Relaxed structures: YNbN2

Biaxial strain was applied to YNbN2 in the (0001) plane. Positive strain is tensile. Indices refer to the conventional cell of the ordered crystal (P63/mmc). The atoms and the rest of the lattice relaxed, so that the only stress is the imposed one.

YNbN2 (P63/mmc), relaxed in optB86b-vdW (VASP):
{"group": "P6_3/mmc", "cell": {"a": 3.181, "c": 11.037}, "sites": [["N", "4f", "1/3", "2/3", 0.6326], ["Nb", "2c", "1/3", "2/3", 0.25], ["Y", "2a", 0, 0, 0]]}

YNbN2 (P63/mmc), relaxed in mBEEF (VASP):
{"group": "P6_3/mmc", "cell": {"a": 3.18, "c": 11.024}, "sites": [["N", "4f", "1/3", "2/3", 0.6323], ["Nb", "2c", "1/3", "2/3", 0.25], ["Y", "2a", 0, 0, 0]]}

YNbN2 (P63/mmc), relaxed in HSE06 (our DFT code):
{"group": "P6_3/mmc", "cell": {"a": 3.171, "c": 11.0}, "sites": [["N", "4f", "1/3", "2/3", 0.6324], ["Nb", "2c", "1/3", "2/3", 0.25], ["Y", "2a", 0, 0, 0]]}

YNbN2 (P63/mmc), relaxed in HISS (our DFT code):
{"group": "P6_3/mmc", "cell": {"a": 3.163, "c": 10.988}, "sites": [["N", "4f", "1/3", "2/3", 0.6322], ["Nb", "2c", "1/3", "2/3", 0.25], ["Y", "2a", 0, 0, 0]]}

YNbN2 (P63/mmc), +1.5% biaxial strain in the (0001) plane, relaxed in r2SCAN (our DFT code):
{"group": "P6_3/mmc", "cell": {"a": 3.236, "c": 10.984}, "sites": [["N", "4f", "1/3", "2/3", 0.6315], ["Nb", "2c", "1/3", "2/3", 0.25], ["Y", "2a", 0, 0, 0]]}

YNbN2 (P63/mmc), +1.5% biaxial strain in the (0001) plane, relaxed in PBEsol (our DFT code):
{"group": "P6_3/mmc", "cell": {"a": 3.211, "c": 10.893}, "sites": [["N", "4f", "1/3", "2/3", 0.6326], ["Nb", "2c", "1/3", "2/3", 0.25], ["Y", "2a", 0, 0, 0]]}

YNbN2 (P63/mmc), +1.5% biaxial strain in the (0001) plane, relaxed in optB86b-vdW (VASP):
{"group": "P6_3/mmc", "cell": {"a": 3.228, "c": 10.953}, "sites": [["N", "4f", "1/3", "2/3", 0.632], ["Nb", "2c", "1/3", "2/3", 0.25], ["Y", "2a", 0, 0, 0]]}

YNbN2 (P63/mmc), +1.5% biaxial strain in the (0001) plane, relaxed in mBEEF (VASP):
{"group": "P6_3/mmc", "cell": {"a": 3.228, "c": 10.952}, "sites": [["N", "4f", "1/3", "2/3", 0.6318], ["Nb", "2c", "1/3", "2/3", 0.25], ["Y", "2a", 0, 0, 0]]}

YNbN2 (P63/mmc), +1.5% biaxial strain in the (0001) plane, relaxed in HSE06 (our DFT code):
{"group": "P6_3/mmc", "cell": {"a": 3.219, "c": 10.925}, "sites": [["N", "4f", "1/3", "2/3", 0.6319], ["Nb", "2c", "1/3", "2/3", 0.25], ["Y", "2a", 0, 0, 0]]}

YNbN2 (P63/mmc), +1.5% biaxial strain in the (0001) plane, relaxed in HISS (our DFT code):
{"group": "P6_3/mmc", "cell": {"a": 3.211, "c": 10.915}, "sites": [["N", "4f", "1/3", "2/3", 0.6317], ["Nb", "2c", "1/3", "2/3", 0.25], ["Y", "2a", 0, 0, 0]]}

YNbN2 (P63/mmc), +3% biaxial strain in the (0001) plane, relaxed in r2SCAN (our DFT code):
{"group": "P6_3/mmc", "cell": {"a": 3.284, "c": 10.912}, "sites": [["N", "4f", "1/3", "2/3", 0.631], ["Nb", "2c", "1/3", "2/3", 0.25], ["Y", "2a", 0, 0, 0]]}

YNbN2 (P63/mmc), +3% biaxial strain in the (0001) plane, relaxed in PBEsol (our DFT code):
{"group": "P6_3/mmc", "cell": {"a": 3.259, "c": 10.814}, "sites": [["N", "4f", "1/3", "2/3", 0.632], ["Nb", "2c", "1/3", "2/3", 0.25], ["Y", "2a", 0, 0, 0]]}

YNbN2 (P63/mmc), +3% biaxial strain in the (0001) plane, relaxed in optB86b-vdW (VASP):
{"group": "P6_3/mmc", "cell": {"a": 3.276, "c": 10.876}, "sites": [["N", "4f", "1/3", "2/3", 0.6314], ["Nb", "2c", "1/3", "2/3", 0.25], ["Y", "2a", 0, 0, 0]]}

YNbN2 (P63/mmc), +3% biaxial strain in the (0001) plane, relaxed in mBEEF (VASP):
{"group": "P6_3/mmc", "cell": {"a": 3.275, "c": 10.885}, "sites": [["N", "4f", "1/3", "2/3", 0.6312], ["Nb", "2c", "1/3", "2/3", 0.25], ["Y", "2a", 0, 0, 0]]}

YNbN2 (P63/mmc), +3% biaxial strain in the (0001) plane, relaxed in HSE06 (our DFT code):
{"group": "P6_3/mmc", "cell": {"a": 3.266, "c": 10.856}, "sites": [["N", "4f", "1/3", "2/3", 0.6314], ["Nb", "2c", "1/3", "2/3", 0.25], ["Y", "2a", 0, 0, 0]]}

YNbN2 (P63/mmc), +3% biaxial strain in the (0001) plane, relaxed in HISS (our DFT code):
{"group": "P6_3/mmc", "cell": {"a": 3.258, "c": 10.847}, "sites": [["N", "4f", "1/3", "2/3", 0.6313], ["Nb", "2c", "1/3", "2/3", 0.25], ["Y", "2a", 0, 0, 0]]}

YNbN2 (P63/mmc), +4.5% biaxial strain in the (0001) plane, relaxed in r2SCAN (our DFT code):
{"group": "P6_3/mmc", "cell": {"a": 3.332, "c": 10.844}, "sites": [["N", "4f", "1/3", "2/3", 0.6304], ["Nb", "2c", "1/3", "2/3", 0.25], ["Y", "2a", 0, 0, 0]]}

YNbN2 (P63/mmc), +4.5% biaxial strain in the (0001) plane, relaxed in PBEsol (our DFT code):
{"group": "P6_3/mmc", "cell": {"a": 3.306, "c": 10.74}, "sites": [["N", "4f", "1/3", "2/3", 0.6314], ["Nb", "2c", "1/3", "2/3", 0.25], ["Y", "2a", 0, 0, 0]]}

YNbN2 (P63/mmc), +4.5% biaxial strain in the (0001) plane, relaxed in optB86b-vdW (VASP):
{"group": "P6_3/mmc", "cell": {"a": 3.324, "c": 10.803}, "sites": [["N", "4f", "1/3", "2/3", 0.6309], ["Nb", "2c", "1/3", "2/3", 0.25], ["Y", "2a", 0, 0, 0]]}

YNbN2 (P63/mmc), +4.5% biaxial strain in the (0001) plane, relaxed in mBEEF (VASP):
{"group": "P6_3/mmc", "cell": {"a": 3.323, "c": 10.826}, "sites": [["N", "4f", "1/3", "2/3", 0.6307], ["Nb", "2c", "1/3", "2/3", 0.25], ["Y", "2a", 0, 0, 0]]}

YNbN2 (P63/mmc), +4.5% biaxial strain in the (0001) plane, relaxed in HSE06 (our DFT code):
{"group": "P6_3/mmc", "cell": {"a": 3.314, "c": 10.792}, "sites": [["N", "4f", "1/3", "2/3", 0.6309], ["Nb", "2c", "1/3", "2/3", 0.25], ["Y", "2a", 0, 0, 0]]}

YNbN2 (P63/mmc), +4.5% biaxial strain in the (0001) plane, relaxed in HISS (our DFT code):
{"group": "P6_3/mmc", "cell": {"a": 3.306, "c": 10.785}, "sites": [["N", "4f", "1/3", "2/3", 0.6308], ["Nb", "2c", "1/3", "2/3", 0.25], ["Y", "2a", 0, 0, 0]]}

YNbN2 (P63/mmc), +4.5% biaxial strain in the (0001) plane, other dimensions held, relaxed in r2SCAN (our DFT code):
{"group": "P6_3/mmc", "cell": {"a": 3.332, "c": 11.063}, "sites": [["N", "4f", "1/3", "2/3", 0.6309], ["Nb", "2c", "1/3", "2/3", 0.25], ["Y", "2a", 0, 0, 0]]}

YNbN2 (P63/mmc), +4.5% biaxial strain in the (0001) plane, other dimensions held, relaxed in PBEsol (our DFT code):
{"group": "P6_3/mmc", "cell": {"a": 3.306, "c": 10.978}, "sites": [["N", "4f", "1/3", "2/3", 0.632], ["Nb", "2c", "1/3", "2/3", 0.25], ["Y", "2a", 0, 0, 0]]}

YNbN2 (P63/mmc), +4.5% biaxial strain in the (0001) plane, other dimensions held, relaxed in optB86b-vdW (VASP):
{"group": "P6_3/mmc", "cell": {"a": 3.324, "c": 11.037}, "sites": [["N", "4f", "1/3", "2/3", 0.6314], ["Nb", "2c", "1/3", "2/3", 0.25], ["Y", "2a", 0, 0, 0]]}

YNbN2 (P63/mmc), +4.5% biaxial strain in the (0001) plane, other dimensions held, relaxed in mBEEF (VASP):
{"group": "P6_3/mmc", "cell": {"a": 3.323, "c": 11.024}, "sites": [["N", "4f", "1/3", "2/3", 0.6311], ["Nb", "2c", "1/3", "2/3", 0.25], ["Y", "2a", 0, 0, 0]]}

YNbN2 (P63/mmc), +4.5% biaxial strain in the (0001) plane, other dimensions held, relaxed in HSE06 (our DFT code):
{"group": "P6_3/mmc", "cell": {"a": 3.314, "c": 10.998}, "sites": [["N", "4f", "1/3", "2/3", 0.6314], ["Nb", "2c", "1/3", "2/3", 0.25], ["Y", "2a", 0, 0, 0]]}

YNbN2 (P63/mmc), +4.5% biaxial strain in the (0001) plane, other dimensions held, relaxed in HISS (our DFT code):
{"group": "P6_3/mmc", "cell": {"a": 3.306, "c": 10.988}, "sites": [["N", "4f", "1/3", "2/3", 0.6312], ["Nb", "2c", "1/3", "2/3", 0.25], ["Y", "2a", 0, 0, 0]]}
